Relaxed structures from a DFT study of an N vacancy near the interface of Si3N4 on the polar faces of GaN

They can include metastable forms and reference structures, such as a clean host or a free molecule. Learned potentials proposed many of the starting structures, and made any amorphous part.

A periodic cell (Ga75H21N145Si50, charge -2, net moment 1 μB), relaxed in r2SCAN:
291
Lattice="11.4786 0 0 -0.4415 11.4701 0 -0.2932 -0.2245 23.9293" pbc="T T T"
H 7.305 10.249 0.034
N 10.169 1.194 0.458
N 0.04 6.585 0.52
N 9.193 4.368 0.68
N 6.125 4.93 0.733
N 7.011 1.923 0.789
N 3.878 2.655 0.778
N 0.785 3.518 0.824
N 3.069 5.735 0.846
N 2.169 8.816 0.835
N 10.542 9.599 0.775
N 4.287 11.062 0.825
N 1.691 0.394 0.852
N 8.301 7.32 0.913
N 5.264 8.045 0.899
N 7.427 10.367 1.026
Ga 8.755 2.458 1.248
Ga 1.788 6.986 1.342
Ga 10.14 7.796 1.327
Ga 9.243 10.943 1.326
Ga 6.53 0.236 1.441
Ga 0.407 1.643 1.358
Ga 5.704 3.125 1.391
Ga 2.611 4.03 1.419
Ga 10.969 4.833 1.4
Ga 7.844 5.519 1.435
Ga 4.761 6.222 1.396
Ga 0.846 10.143 1.386
Ga 3.371 0.88 1.465
Ga 3.911 9.297 1.512
Ga 6.999 8.577 1.561
N 0.358 1.715 3.336
N 8.797 2.479 3.267
N 10.973 4.803 3.325
N 1.695 7.059 3.335
N 10.107 7.819 3.295
N 9.224 10.912 3.303
N 6.534 0.171 3.398
N 3.473 0.928 3.411
N 5.656 3.232 3.355
N 2.58 3.97 3.377
N 7.873 5.523 3.361
N 4.818 6.289 3.372
N 3.909 9.336 3.425
N 0.815 10.094 3.362
N 7.001 8.586 3.464
Ga 1.68 0.424 3.987
Ga 10.092 1.215 3.991
Ga 7.016 1.972 3.955
Ga 3.905 2.713 4.025
Ga 0.811 3.485 3.984
Ga 9.213 4.244 3.97
Ga 6.104 5.002 4.009
Ga 3.025 5.776 3.964
Ga -0.051 6.574 4
Ga 8.354 7.307 4.006
Ga 2.118 8.83 4.019
Ga 10.53 9.618 3.974
Ga 7.458 10.404 4.006
Ga 5.23 8.053 4.058
Ga 4.345 11.135 4.054
N 7.003 1.973 5.929
N 0.809 3.496 5.945
N 9.212 4.261 5.926
N 3.019 5.788 5.935
N 8.34 7.328 5.949
N 10.525 9.631 5.935
N 1.684 0.442 5.96
N 10.089 1.21 5.956
N 3.9 2.73 5.976
N 6.112 5.017 5.954
N -0.069 6.567 5.95
N 5.223 8.08 5.992
N 2.125 8.859 5.968
N 7.45 10.4 5.959
N 4.339 11.146 5.999
Ga 6.556 0.197 6.6
Ga 3.441 0.953 6.62
Ga 0.376 1.719 6.621
Ga 8.759 2.481 6.585
Ga 5.671 3.231 6.591
Ga 2.572 4.011 6.596
Ga 10.976 4.775 6.583
Ga 7.881 5.539 6.558
Ga 4.779 6.284 6.593
Ga 1.707 7.069 6.586
Ga 10.099 7.86 6.596
Ga 7.002 8.611 6.573
Ga 3.888 9.358 6.608
Ga 0.804 10.137 6.621
Ga 9.212 10.898 6.609
N 8.748 2.497 8.542
N 5.657 3.236 8.546
N 10.982 4.79 8.539
N 7.87 5.564 8.497
N 4.779 6.289 8.543
N 1.706 7.087 8.531
N 10.098 7.899 8.548
N 6.989 8.627 8.518
N 3.881 9.358 8.55
N 6.538 0.194 8.564
N 3.436 0.966 8.579
N 0.38 1.725 8.598
N 2.566 4.017 8.557
N 0.809 10.148 8.594
N 9.206 10.907 8.572
Ga 9.195 4.302 9.128
Ga -0.065 6.6 9.139
Ga 8.325 7.353 9.121
Ga 5.225 8.087 9.133
Ga 10.077 1.226 9.198
Ga 6.983 1.978 9.195
Ga 3.887 2.751 9.216
Ga 0.819 3.513 9.239
Ga 6.12 5.018 9.155
Ga 3.001 5.801 9.191
Ga 2.122 8.858 9.224
Ga 7.436 10.398 9.19
Ga 4.31 11.142 9.177
Ga 1.697 0.443 9.289
Ga 10.537 9.676 9.286
N 8.328 7.386 11.038
N 10.049 1.249 11.14
N 9.182 4.356 11.053
N 6.129 4.999 11.107
N 2.99 5.814 11.135
N -0.073 6.643 11.061
N 5.234 8.068 11.07
N 4.265 11.105 11.117
N 6.978 1.971 11.168
N 3.881 2.77 11.174
N 0.806 3.535 11.236
N 2.133 8.841 11.184
N 7.418 10.405 11.16
N 1.71 0.438 11.28
N 10.546 9.75 11.32
Ga 6.465 0.162 11.726
Ga 8.764 2.578 11.699
Ga 10.944 4.878 11.66
Ga 7.856 5.636 11.726
Ga 4.784 6.276 11.681
Ga 10.075 7.909 11.733
Ga 6.985 8.601 11.705
Ga 5.653 3.236 11.779
Ga 1.662 7.061 11.82
Ga 3.916 9.295 11.754
Ga 3.483 0.978 11.863
Ga 0.335 1.72 11.858
Ga 2.577 4.065 11.908
Ga 9.118 11.004 11.88
Ga 0.915 10.112 12.024
H 0.192 1.546 13.396
H 3.81 1.16 13.455
N 8.954 2.972 13.546
N 6.07 -0.017 13.557
N 10.773 5.226 13.592
N 8.06 5.797 13.648
N 4.99 6.152 13.572
N 9.968 7.842 13.633
N 6.962 8.313 13.6
N 1.381 7.146 13.742
N 2.892 4.324 13.776
N 4.036 8.707 13.752
N 9.007 -0.002 13.949
N 5.538 3.181 13.865
H -0.04 4.559 14.019
N 1.557 9.826 13.977
H 6.505 3.441 14.092
Si 9.135 4.593 14.094
H 4.234 9.648 14.125
Si 8.373 7.448 14.166
Si 5.472 7.648 14.202
Si 4.49 4.717 14.314
Si -0.241 6.864 14.267
H 0.417 2.678 14.458
Si 2.365 8.347 14.498
H 9.308 10.967 14.492
Si 5.556 1.343 14.553
Si 6.932 11.195 14.635
Si 8.836 1.724 14.697
N 7.241 1.406 15.219
N 0.519 3.421 15.153
Si 2.136 3.944 15.261
Si 0.869 10.598 15.27
N 1.495 0.807 15.503
N 10.645 10.646 15.675
N 3.337 2.771 15.81
N 9.176 4.335 15.757
N 4.633 0.515 15.919
N 10.083 1.846 15.907
N 5.668 7.7 15.914
N 8.433 7.909 15.872
N 4.6 4.943 16.019
N -0.409 6.832 16.007
N 6.549 10.241 15.981
Si 10.59 3.472 16.203
N 2.785 8.04 16.185
Si -0.131 0.805 16.3
Si 2.993 1.209 16.257
H 9.015 5.119 16.377
N 1.915 5.267 16.416
H 6.632 2.628 16.548
Si 7.003 8.647 16.471
Si 4.546 3.436 16.856
Si 9.786 7.624 16.896
Si 4.348 7.943 16.922
N 1.245 10.003 16.909
Si 5.188 10.919 16.971
Si 3.402 5.413 17.218
Si 0.461 5.774 17.154
N 5.981 2.759 17.328
Si -0.404 10.202 17.307
N 11.068 4.26 17.608
Si 2.466 9.161 17.639
N 4.189 9.6 17.56
H 6.848 6.053 17.806
N 2.576 1.328 17.896
N -0.165 0.299 18.005
N 10.243 8.942 17.952
N 9.416 6.471 18.077
N 4.053 6.699 18.121
H 8.177 2.111 18.159
N 3.56 3.971 18.177
N 7.001 8.83 18.185
N 6.604 0.159 18.289
H 1.965 0.62 18.276
Si 6.814 1.896 18.573
N 0.61 6.798 18.564
Si 7.955 6.029 18.779
Si 2.798 2.652 18.944
Si 7.259 10.437 18.947
Si 10.121 3.865 19.102
N 9.935 2.282 19.298
Si 10.368 0.745 19.445
N 8.443 4.526 19.395
Si 10.588 6.518 19.375
N 2.124 8.823 19.388
N 8.912 10.716 19.517
Si 6.448 8.155 19.742
Si 10.049 9.316 19.659
Si 4.274 6.213 19.838
Si 1.606 7.233 19.942
N 4.026 2.067 19.976
N 1.485 2.983 20.025
N 11.024 5.001 20.069
N 6.575 2.569 20.172
N 5.439 4.871 20.161
N 7.466 6.885 20.226
N 2.569 5.821 20.259
N 4.859 7.846 20.338
N 9.879 7.764 20.322
Si 7.176 4.155 20.444
N 6.523 9.782 20.355
N 2.253 0.218 20.497
Si 5.014 3.228 20.63
Si 1.19 4.603 20.611
N -0.068 9.86 20.612
Si 3.999 0.48 20.655
Si 1.678 9.987 20.664
Si 4.585 9.54 20.962
Si 1.225 1.503 21.063
H -0.403 10.706 21.117
N 11.071 0.831 21.228
N 0.699 7.32 21.546
Si 8.675 7.351 21.462
H 0.153 8.182 21.518
N 2.978 9.643 21.908
Si 7.185 10.058 21.94
N 8.348 0.228 22.202
N 7.377 4.304 22.185
N 4.605 3.482 22.311
N 0.809 4.771 22.322
N 9.552 5.989 22.345
N 8.147 8.709 22.315
N 4.16 0.812 22.387
Si 9.839 1.196 22.503
N 1.735 2.222 22.55
N 10.144 2.985 22.532
H 5.415 6.034 22.546
N 5.447 9.999 22.483
H 7.586 0.788 22.607
Si -0.153 6.177 22.618
Si 8.993 4.353 22.834
Si 5.774 4.648 22.906
Si 3.495 2.285 22.97
Si 0.42 3.283 23.026
Si 3.977 10.725 23.015
H 1.966 8.623 23.742
H 10.19 9.378 23.683
H 7.943 7.26 23.833
H 5.006 7.905 23.81

A periodic cell (Ga75H21N145Si50, charge +3), relaxed in HSE06:
291
Lattice="11.4786 0 0 -0.4415 11.4701 0 -0.2932 -0.2245 23.9293" pbc="T T T"
H 7.199 10.299 0.101
N 10.161 1.178 0.391
N 0.044 6.599 0.526
N 6.752 1.631 0.563
N 9.149 4.333 0.66
N 6.111 4.878 0.734
N 1.709 0.408 0.847
N 3.798 2.703 0.831
N 0.753 3.547 0.832
N 3.059 5.755 0.843
N 2.205 8.856 0.817
N 10.573 9.59 0.789
N 8.318 7.286 0.918
N 5.291 8.049 0.894
N 4.447 11.183 0.932
Ga 8.715 2.393 1.137
N 7.466 10.338 1.073
Ga 9.28 10.905 1.347
Ga 0.42 1.653 1.36
Ga 5.632 3.085 1.393
Ga 10.936 4.839 1.42
Ga 4.741 6.229 1.432
Ga 1.801 7.02 1.369
Ga 10.149 7.798 1.361
Ga 3.959 9.367 1.442
Ga 0.867 10.159 1.407
Ga 3.376 0.879 1.51
Ga 2.56 4.089 1.49
Ga 7.824 5.497 1.454
Ga 7.032 8.539 1.592
Ga 6.621 0.111 1.789
N 8.731 2.436 3.153
N 0.338 1.715 3.323
N 5.665 3.192 3.326
N 10.951 4.795 3.326
N 1.693 7.062 3.34
N 10.105 7.81 3.31
N 9.233 10.894 3.311
N 3.467 0.923 3.44
N 2.566 3.977 3.411
N 7.861 5.503 3.36
N 4.813 6.28 3.38
N 3.925 9.347 3.381
N 0.824 10.097 3.365
N 7.013 8.569 3.482
N 6.574 0.156 3.614
Ga 9.194 4.216 3.948
Ga 1.666 0.425 4.013
Ga 10.076 1.202 3.978
Ga 7.013 1.987 4.05
Ga 3.892 2.707 4.05
Ga 0.794 3.479 4.006
Ga 6.094 4.988 4.016
Ga 3.018 5.783 4.001
Ga -0.052 6.568 4.019
Ga 8.358 7.282 4.032
Ga 2.137 8.835 4.02
Ga 10.551 9.604 3.996
Ga 5.226 8.056 4.064
Ga 7.512 10.346 4.105
Ga 4.312 11.115 4.117
N 10.078 1.203 5.937
N 0.803 3.485 5.949
N 9.206 4.231 5.898
N 6.106 4.999 5.948
N 3.016 5.782 5.948
N 10.531 9.62 5.943
N 1.678 0.437 5.971
N 7.004 1.975 5.976
N 3.901 2.723 5.984
N -0.071 6.555 5.954
N 8.342 7.306 5.96
N 5.223 8.071 5.991
N 2.132 8.852 5.964
N 7.467 10.373 6.019
N 4.331 11.134 6.037
Ga 6.557 0.178 6.625
Ga 3.435 0.947 6.645
Ga 0.368 1.71 6.629
Ga 8.766 2.47 6.613
Ga 5.661 3.228 6.626
Ga 2.568 4.003 6.607
Ga 10.968 4.763 6.583
Ga 7.88 5.515 6.56
Ga 4.779 6.276 6.603
Ga 1.705 7.064 6.596
Ga 10.1 7.849 6.609
Ga 7.002 8.579 6.604
Ga 3.89 9.339 6.635
Ga 0.811 10.126 6.632
Ga 9.229 10.889 6.636
N 10.979 4.775 8.533
N 7.873 5.546 8.493
N 4.782 6.273 8.544
N 1.706 7.072 8.532
N 6.992 8.604 8.535
N 6.543 0.178 8.576
N 3.439 0.955 8.595
N 0.38 1.712 8.598
N 8.753 2.48 8.553
N 5.658 3.223 8.564
N 2.568 4.003 8.559
N 10.1 7.888 8.552
N 3.887 9.34 8.566
N 0.813 10.136 8.6
N 9.215 10.897 8.585
Ga 9.196 4.288 9.132
Ga -0.065 6.585 9.137
Ga 8.329 7.334 9.129
Ga 5.23 8.066 9.147
Ga 10.083 1.214 9.209
Ga 6.984 1.962 9.204
Ga 3.885 2.742 9.227
Ga 0.821 3.503 9.236
Ga 6.123 5.007 9.161
Ga 3.005 5.787 9.194
Ga 2.126 8.841 9.221
Ga 7.44 10.379 9.193
Ga 4.314 11.126 9.185
Ga 1.698 0.432 9.29
Ga 10.542 9.66 9.288
N 8.334 7.372 11.045
N 10.057 1.238 11.148
N 9.182 4.337 11.053
N 6.132 4.984 11.107
N 2.997 5.797 11.139
N -0.076 6.628 11.058
N 5.242 8.047 11.081
N 4.274 11.086 11.129
N 6.978 1.949 11.174
N 3.885 2.757 11.189
N 0.814 3.525 11.232
N 2.136 8.821 11.175
N 7.424 10.386 11.161
N 1.72 0.429 11.29
N 10.547 9.734 11.321
Ga 10.944 4.86 11.642
Ga 6.478 0.138 11.731
Ga 8.761 2.56 11.693
Ga 7.858 5.621 11.716
Ga 4.789 6.255 11.687
Ga 10.078 7.89 11.738
Ga 6.992 8.585 11.709
Ga 3.919 9.27 11.738
Ga 3.501 0.964 11.835
Ga 5.663 3.225 11.774
Ga 1.661 7.04 11.8
Ga 0.342 1.716 11.854
Ga 2.582 4.056 11.913
Ga 9.119 10.992 11.853
Ga 0.92 10.093 11.988
H 0.192 1.549 13.402
H 3.924 1.182 13.483
N 8.917 2.962 13.541
N 6.081 -0.048 13.569
N 10.772 5.192 13.579
N 8.057 5.786 13.637
N 5.002 6.127 13.583
N 9.975 7.815 13.646
N 6.97 8.312 13.616
N 1.38 7.116 13.73
N 4.042 8.678 13.74
N 2.914 4.3 13.8
N 5.55 3.165 13.867
N 1.572 9.806 13.937
N 8.975 0.011 13.954
H -0.038 4.533 13.993
H 6.517 3.408 14.101
Si 9.125 4.58 14.068
H 4.236 9.624 14.1
Si -0.238 6.821 14.246
Si 8.375 7.423 14.156
Si 5.481 7.627 14.186
Si 4.519 4.687 14.317
H 0.44 2.693 14.437
Si 2.374 8.315 14.448
Si 5.509 1.323 14.5
H 9.287 10.993 14.484
Si 8.789 1.725 14.686
Si 6.922 11.195 14.66
N 0.547 3.398 15.172
Si 0.874 10.599 15.199
N 7.199 1.398 15.267
Si 2.168 3.92 15.277
N 1.503 0.808 15.483
N 10.646 10.662 15.612
N 9.178 4.329 15.739
N 3.374 2.744 15.834
N 4.621 0.483 15.918
N 10.053 1.843 15.899
N 5.682 7.681 15.909
N 8.433 7.864 15.88
N 4.652 4.904 16.049
N -0.399 6.751 16.002
N 6.582 10.251 16.05
Si 10.585 3.461 16.148
Si -0.133 0.813 16.213
Si 3.001 1.178 16.242
N 2.8 7.969 16.151
H 9.03 5.124 16.342
N 1.952 5.195 16.493
Si 7.011 8.619 16.46
H 6.587 2.179 16.775
Si 4.603 3.392 16.847
N 1.24 9.996 16.827
Si 9.8 7.561 16.862
Si 4.369 7.902 16.911
Si 5.15 10.868 16.929
Si 0.467 5.712 17.149
Si -0.405 10.193 17.221
Si 3.457 5.366 17.257
N 5.944 2.595 17.48
Si 2.456 9.1 17.479
N 4.171 9.56 17.517
N 11.036 4.187 17.606
N 2.568 1.261 17.902
H 6.805 6.083 17.857
N 10.26 8.913 17.869
N -0.165 0.306 17.953
H 1.731 0.734 18.13
N 9.413 6.438 18.088
N 3.653 3.912 18.22
N 4.111 6.674 18.157
N 6.97 8.806 18.206
H 8.966 2.132 18.279
N 6.489 0.136 18.396
N 0.582 6.694 18.577
Si 7.951 6.015 18.779
Si 5.983 1.708 18.93
Si 2.845 2.594 18.9
Si 7.212 10.405 18.932
Si 10.058 3.882 19.039
N 9.619 2.196 19.062
N 2.04 8.76 19.177
Si 10.334 0.68 19.367
N 8.391 4.477 19.362
Si 10.574 6.472 19.381
N 8.881 10.682 19.435
Si 10.059 9.29 19.534
Si 6.491 8.092 19.746
N 4.263 1.883 19.846
Si 4.275 6.215 19.869
Si 1.58 7.241 19.884
N 1.605 3.028 20.028
N 10.987 4.913 20.073
N 5.437 4.846 20.202
Si 1.731 10.149 20.167
N 6.563 2.531 20.335
N 2.57 5.85 20.253
N 7.521 6.861 20.258
N 9.927 7.786 20.303
N 0.001 9.962 20.329
N 6.546 9.741 20.407
N 2.132 0.376 20.544
Si 7.152 4.155 20.462
N 4.925 7.812 20.471
Si 1.212 4.649 20.603
Si 4.984 3.251 20.733
N 3.502 10.315 20.703
Si 3.771 0.518 20.936
H -0.324 10.71 20.948
Si 1.13 1.638 21.042
N 10.992 0.994 21.063
Si 4.909 9.488 21.097
N 0.73 7.378 21.527
Si 8.737 7.391 21.466
H 0.173 8.226 21.464
H 7.714 0.961 21.631
Si 7.365 10.155 21.942
N 8.422 0.341 22.035
N 7.355 4.334 22.191
N 4.477 3.572 22.336
N 0.816 4.82 22.308
N 9.568 6.025 22.341
N 8.257 8.785 22.302
N 4.174 0.973 22.507
Si 9.845 1.281 22.47
N 10.134 3.045 22.511
N 5.639 10.346 22.52
N 1.657 2.271 22.556
H 5.404 6.085 22.577
Si -0.133 6.226 22.638
Si 8.975 4.402 22.837
Si 5.747 4.695 22.921
Si 0.383 3.363 23.05
Si 3.365 2.415 23.06
Si 5.356 0.176 23.456
H 1.911 8.621 23.727
H 10.212 9.36 23.701
H 7.97 7.206 23.841
H 5.061 7.828 23.809

A periodic cell (Ga75H21N145Si50, charge +2, net moment 1 μB), relaxed in HSE06:
291
Lattice="11.4786 0 0 -0.4415 11.4701 0 -0.2932 -0.2245 23.9293" pbc="T T T"
H 7.271 10.261 0.049
N 10.177 1.191 0.446
N 0.051 6.587 0.514
N 9.196 4.372 0.681
N 6.124 4.936 0.743
N 1.701 0.396 0.842
N 7.014 1.923 0.78
N 3.869 2.662 0.802
N 0.783 3.522 0.819
N 3.072 5.742 0.849
N 2.181 8.827 0.84
N 10.555 9.602 0.789
N 4.302 11.082 0.797
N 8.315 7.325 0.915
N 5.278 8.045 0.923
N 7.441 10.37 1.033
Ga 8.751 2.468 1.269
Ga 10.15 7.804 1.348
Ga 9.255 10.934 1.346
Ga 0.421 1.643 1.372
Ga 5.714 3.127 1.415
Ga 10.974 4.836 1.412
Ga 4.755 6.228 1.435
Ga 1.798 6.993 1.368
Ga 0.854 10.151 1.41
Ga 6.56 0.245 1.483
Ga 3.368 0.878 1.49
Ga 2.604 4.051 1.452
Ga 7.85 5.53 1.451
Ga 3.926 9.307 1.514
Ga 7.016 8.58 1.585
N 0.365 1.719 3.336
N 8.805 2.483 3.267
N 10.979 4.809 3.326
N 1.702 7.066 3.344
N 10.116 7.823 3.303
N 9.233 10.918 3.309
N 6.543 0.177 3.414
N 3.481 0.931 3.417
N 5.665 3.236 3.361
N 2.583 3.977 3.39
N 7.88 5.527 3.366
N 4.822 6.293 3.389
N 3.919 9.347 3.42
N 0.824 10.103 3.37
N 7.014 8.591 3.477
Ga 1.687 0.43 4.006
Ga 10.102 1.219 4.002
Ga 7.023 1.979 3.977
Ga 3.911 2.718 4.037
Ga 0.815 3.489 3.997
Ga 9.221 4.25 3.98
Ga 6.112 5.008 4.024
Ga 3.03 5.783 3.987
Ga -0.043 6.58 4.014
Ga 8.363 7.31 4.021
Ga 2.129 8.839 4.03
Ga 10.541 9.622 3.987
Ga 7.468 10.406 4.024
Ga 5.238 8.062 4.068
Ga 4.351 11.139 4.072
N 7.013 1.979 5.936
N 0.814 3.502 5.949
N 9.219 4.266 5.927
N 3.024 5.795 5.945
N 10.534 9.637 5.94
N 1.692 0.449 5.968
N 10.098 1.216 5.959
N 3.908 2.735 5.98
N 6.12 5.023 5.96
N -0.062 6.573 5.956
N 8.349 7.333 5.956
N 5.231 8.087 5.995
N 2.134 8.866 5.972
N 7.46 10.406 5.966
N 4.348 11.152 6.006
Ga 6.565 0.201 6.606
Ga 3.45 0.959 6.627
Ga 0.384 1.725 6.627
Ga 8.769 2.487 6.59
Ga 5.678 3.237 6.597
Ga 2.579 4.016 6.599
Ga 10.983 4.782 6.588
Ga 7.89 5.545 6.564
Ga 4.787 6.292 6.598
Ga 1.713 7.077 6.593
Ga 10.107 7.868 6.603
Ga 7.01 8.615 6.578
Ga 3.897 9.363 6.616
Ga 0.813 10.142 6.627
Ga 9.222 10.904 6.615
N 8.758 2.501 8.541
N 5.668 3.241 8.546
N 10.99 4.796 8.539
N 7.881 5.572 8.499
N 4.788 6.295 8.544
N 1.713 7.094 8.533
N 6.999 8.631 8.519
N 6.549 0.198 8.564
N 3.447 0.971 8.582
N 0.39 1.73 8.599
N 2.576 4.023 8.555
N 10.107 7.907 8.552
N 3.891 9.363 8.555
N 0.817 10.154 8.598
N 9.216 10.913 8.573
Ga 9.203 4.308 9.125
Ga 6.13 5.025 9.148
Ga -0.057 6.607 9.137
Ga 8.333 7.36 9.123
Ga 5.237 8.091 9.133
Ga 10.086 1.233 9.193
Ga 6.993 1.982 9.189
Ga 3.897 2.759 9.206
Ga 0.829 3.521 9.231
Ga 3.011 5.808 9.185
Ga 2.132 8.863 9.219
Ga 7.445 10.4 9.183
Ga 4.322 11.146 9.172
Ga 1.708 0.449 9.283
Ga 10.545 9.681 9.28
N 8.337 7.397 11.042
N 10.06 1.257 11.136
N 9.188 4.359 11.05
N 6.137 5.006 11.098
N 3 5.822 11.13
N -0.069 6.652 11.06
N 5.246 8.075 11.072
N 4.28 11.107 11.118
N 6.986 1.97 11.163
N 3.892 2.776 11.169
N 0.816 3.543 11.227
N 2.139 8.847 11.181
N 7.429 10.407 11.154
N 1.727 0.447 11.285
N 10.552 9.756 11.32
Ga 10.95 4.884 11.64
Ga 6.483 0.161 11.718
Ga 8.768 2.582 11.687
Ga 7.863 5.644 11.71
Ga 4.794 6.281 11.67
Ga 10.081 7.913 11.735
Ga 6.995 8.607 11.707
Ga 3.923 9.295 11.737
Ga 3.507 0.986 11.822
Ga 0.345 1.732 11.844
Ga 5.668 3.245 11.758
Ga 1.669 7.064 11.807
Ga 9.123 11.013 11.847
Ga 2.587 4.074 11.887
Ga 0.92 10.117 11.999
H 0.196 1.54 13.389
H 3.925 1.201 13.468
N 8.931 2.981 13.539
N 6.081 -0.033 13.553
N 10.777 5.223 13.576
N 8.062 5.809 13.635
N 5.002 6.155 13.566
N 9.976 7.843 13.643
N 6.97 8.332 13.617
N 1.386 7.144 13.736
N 4.035 8.705 13.748
N 5.55 3.185 13.847
N 2.913 4.317 13.767
N 8.982 0.022 13.952
H -0.037 4.557 13.991
N 1.551 9.827 13.975
H 6.516 3.429 14.086
Si 9.134 4.602 14.064
H 4.235 9.649 14.108
Si -0.236 6.853 14.248
Si 8.378 7.446 14.159
Si 5.476 7.651 14.185
Si 4.515 4.709 14.284
H 0.431 2.68 14.419
Si 5.511 1.339 14.485
Si 2.367 8.348 14.472
H 9.284 11 14.488
Si 6.921 11.214 14.648
Si 8.797 1.74 14.684
N 0.539 3.403 15.136
N 7.199 1.419 15.241
Si 2.155 3.933 15.235
Si 0.859 10.596 15.26
N 1.484 0.808 15.508
N 9.193 4.35 15.731
N 10.636 10.657 15.683
N 3.359 2.762 15.802
N 4.619 0.498 15.9
N 10.06 1.848 15.89
N 5.672 7.712 15.909
N 8.439 7.897 15.884
N 4.638 4.93 16.005
N -0.398 6.796 16.003
N 6.569 10.271 16.032
Si 10.589 3.462 16.134
Si 2.997 1.198 16.227
N 2.788 8.033 16.18
Si -0.145 0.818 16.256
H 9.056 5.142 16.341
N 1.928 5.232 16.422
Si 7.01 8.649 16.454
H 6.599 2.254 16.738
Si 4.583 3.426 16.815
Si 9.806 7.604 16.879
Si 4.357 7.941 16.913
N 1.234 10.018 16.908
Si 5.156 10.901 16.93
Si 0.467 5.741 17.136
Si 3.428 5.405 17.184
Si -0.411 10.218 17.301
N 5.935 2.645 17.435
N 11.06 4.178 17.591
Si 2.46 9.143 17.578
N 4.181 9.593 17.564
H 6.855 6.061 17.79
N 2.598 1.302 17.883
N 10.247 8.938 17.938
N -0.182 0.337 18.009
N 9.449 6.438 18.07
N 4.074 6.682 18.115
H 1.893 0.658 18.21
N 3.611 3.97 18.163
N 6.977 8.83 18.194
N 6.503 0.176 18.368
N 0.618 6.742 18.562
Si 7.98 6.006 18.741
Si 6.005 1.759 18.884
Si 2.841 2.647 18.869
Si 10.081 3.871 19.019
Si 7.179 10.422 18.967
N 9.624 2.211 19.17
N 2.126 8.792 19.328
Si 10.328 0.673 19.421
N 8.427 4.49 19.367
Si 10.608 6.472 19.374
N 8.853 10.684 19.518
H 8.714 2.237 19.622
Si 10.043 9.279 19.625
Si 6.482 8.082 19.708
N 4.277 2.004 19.776
Si 4.267 6.138 19.799
Si 1.615 7.208 19.912
N 1.599 2.963 20.026
N 11.026 4.915 20.037
N 5.449 4.837 20.159
N 2.576 5.792 20.243
N 7.508 6.835 20.208
N 6.613 2.559 20.283
N 9.917 7.739 20.311
N 4.91 7.713 20.372
N 6.439 9.724 20.387
N 2.249 0.252 20.467
Si 7.166 4.2 20.456
N -0.048 9.887 20.529
Si 1.692 9.998 20.513
Si 1.213 4.593 20.603
Si 3.933 0.515 20.715
Si 5.034 3.254 20.726
Si 1.206 1.522 21.043
N 11.036 0.89 21.131
Si 4.763 9.247 21.143
H -0.383 10.696 21.071
Si 8.719 7.315 21.45
N 0.727 7.309 21.522
H 0.155 8.15 21.471
N 3.172 9.801 21.666
Si 7.262 10.043 21.942
N 8.36 0.224 22.185
N 7.364 4.342 22.189
N 4.533 3.512 22.329
N 0.816 4.756 22.301
N 9.577 5.971 22.326
N 8.195 8.692 22.261
N 4.18 0.874 22.378
Si 9.834 1.206 22.539
N 1.709 2.203 22.544
N 10.132 2.982 22.515
H 5.374 6.037 22.534
Si -0.13 6.169 22.631
N 5.526 9.959 22.556
H 7.608 0.748 22.654
Si 8.989 4.358 22.851
Si 5.761 4.673 22.937
Si 3.449 2.313 23.026
Si 0.406 3.286 23.034
Si 4.086 10.798 23.011
H 10.211 9.379 23.7
H 7.961 7.254 23.837
H 5.036 7.87 23.839
H 1.93 8.602 23.75
